Relaxed crystal structures

ZrNbGa4 (C2/m), relaxed in r2SCAN:
{"group": "C2/m", "cell": {"a": 7.853, "b": 7.98, "c": 6.752, "beta": 107.04}, "sites": [["Zr", "4i", 0.0736, 0, 0.2948], ["Nb", "4i", 0.574, 0, 0.2898], ["Ga", "8j", 0.3415, 0.2468, 0.3622], ["Ga", "4i", 0.2537, 0, 0.001], ["Ga", "4g", 0, 0.2543, 0]]}

ZrTaGa4 (C2/m), relaxed in r2SCAN:
{"group": "C2/m", "cell": {"a": 7.822, "b": 7.973, "c": 6.736, "beta": 106.96}, "sites": [["Zr", "4i", 0.0744, 0, 0.2942], ["Ta", "4i", 0.5735, 0, 0.2935], ["Ga", "8j", 0.3412, 0.2481, 0.3617], ["Ga", "4i", 0.2544, 0, 0.0003], ["Ga", "4g", 0, 0.2546, 0]]}

ZrNbGa2Al2 (C2/m), relaxed in r2SCAN:
{"group": "C2/m", "cell": {"a": 7.904, "b": 8.076, "c": 6.622, "beta": 107.57}, "sites": [["Zr", "4i", 0.078, 0, 0.3057], ["Nb", "4i", 0.5755, 0, 0.299], ["Ga", "8j", 0.338, 0.2481, 0.3464], ["Al", "4i", 0.2531, 0, 0.0002], ["Al", "4g", 0, 0.2544, 0]]}

ZrTaGa4 (I-4m2), relaxed in r2SCAN:
{"group": "I-4m2", "cell": {"a": 3.951, "c": 25.865}, "sites": [["Zr", "4e", 0, 0, 0.0757], ["Ta", "4f", 0, 0.5, 0.1795], ["Ga", "4f", 0, 0.5, 0], ["Ga", "4e", 0, 0, 0.4069], ["Ga", "4e", 0, 0, 0.2502], ["Ga", "4f", 0, 0.5, 0.8387]]}

ZrTaGa4 (Pmma), relaxed in r2SCAN:
{"group": "Pmma", "cell": {"a": 3.92, "b": 4.005, "c": 12.829}, "sites": [["Zr", "2e", 0.25, 0, 0.1076], ["Ta", "2e", 0.25, 0, 0.404], ["Ga", "2f", 0.25, 0.5, 0.9312], ["Ga", "2e", 0.25, 0, 0.7422], ["Ga", "2f", 0.25, 0.5, 0.259], ["Ga", "2f", 0.25, 0.5, 0.5704]]}

ZrNbGa4 (C2/m), relaxed in r2SCAN:
{"group": "C2/m", "cell": {"a": 7.853, "b": 7.982, "c": 6.741, "beta": 106.77}, "sites": [["Zr", "4i", 0.8237, 0, 0.3015], ["Nb", "4i", 0.3209, 0, 0.283], ["Ga", "8j", 0.0891, 0.2521, 0.3607], ["Ga", "2a", 0, 0, 0], ["Ga", "2b", 0, 0.5, 0], ["Ga", "4e", 0.25, 0.25, 0]]}

ZrTaGa4 (Pmmm), relaxed in r2SCAN:
{"group": "Pmmm", "cell": {"a": 3.911, "b": 4.013, "c": 12.812}, "sites": [["Zr", "2q", 0, 0, 0.1533], ["Ta", "2s", 0.5, 0, 0.3572], ["Ga", "1b", 0.5, 0, 0], ["Ga", "1e", 0, 0.5, 0], ["Ga", "2t", 0.5, 0.5, 0.1842], ["Ga", "2r", 0, 0.5, 0.3243], ["Ga", "1c", 0, 0, 0.5], ["Ga", "1h", 0.5, 0.5, 0.5]]}

ZrNbGa4 (Pmmm), relaxed in r2SCAN:
{"group": "Pmmm", "cell": {"a": 3.923, "b": 4.009, "c": 12.855}, "sites": [["Zr", "2q", 0, 0, 0.1522], ["Nb", "2s", 0.5, 0, 0.3576], ["Ga", "1b", 0.5, 0, 0], ["Ga", "1e", 0, 0.5, 0], ["Ga", "2t", 0.5, 0.5, 0.1839], ["Ga", "2r", 0, 0.5, 0.3236], ["Ga", "1c", 0, 0, 0.5], ["Ga", "1h", 0.5, 0.5, 0.5]]}

ZrMoGa4 (C2/m), relaxed in r2SCAN:
{"group": "C2/m", "cell": {"a": 7.824, "b": 7.809, "c": 6.727, "beta": 107.32}, "sites": [["Zr", "4i", 0.0738, 0, 0.2969], ["Mo", "4i", 0.5743, 0, 0.2807], ["Ga", "8j", 0.3433, 0.2431, 0.3624], ["Ga", "4i", 0.2543, 0, 0.0037], ["Ga", "4g", 0, 0.2546, 0]]}

ZrNbGa4 (Cmcm), relaxed in r2SCAN:
{"group": "Cmcm", "cell": {"a": 7.988, "b": 7.852, "c": 12.894}, "sites": [["Zr", "8f", 0, 0.1263, 0.1025], ["Nb", "8f", 0, 0.6267, 0.1049], ["Ga", "16h", 0.2475, 0.3765, 0.0691], ["Ga", "4c", 0, 0.38, 0.25], ["Ga", "4c", 0, 0.8728, 0.25], ["Ga", "8g", 0.2542, 0.1264, 0.25]]}

ZrNbGa4 (Pmc21), relaxed in r2SCAN:
{"group": "Pmc2_1", "cell": {"a": 3.903, "b": 9.236, "c": 5.626}, "sites": [["Zr", "2a", 0, 0.1406, 0], ["Nb", "2b", 0.5, 0.3661, 0.2406], ["Ga", "2a", 0, 0.1969, 0.4983], ["Ga", "2a", 0, 0.4782, 0.9627], ["Ga", "2b", 0.5, 0.0369, 0.2993], ["Ga", "2b", 0.5, 0.3156, 0.7403]]}
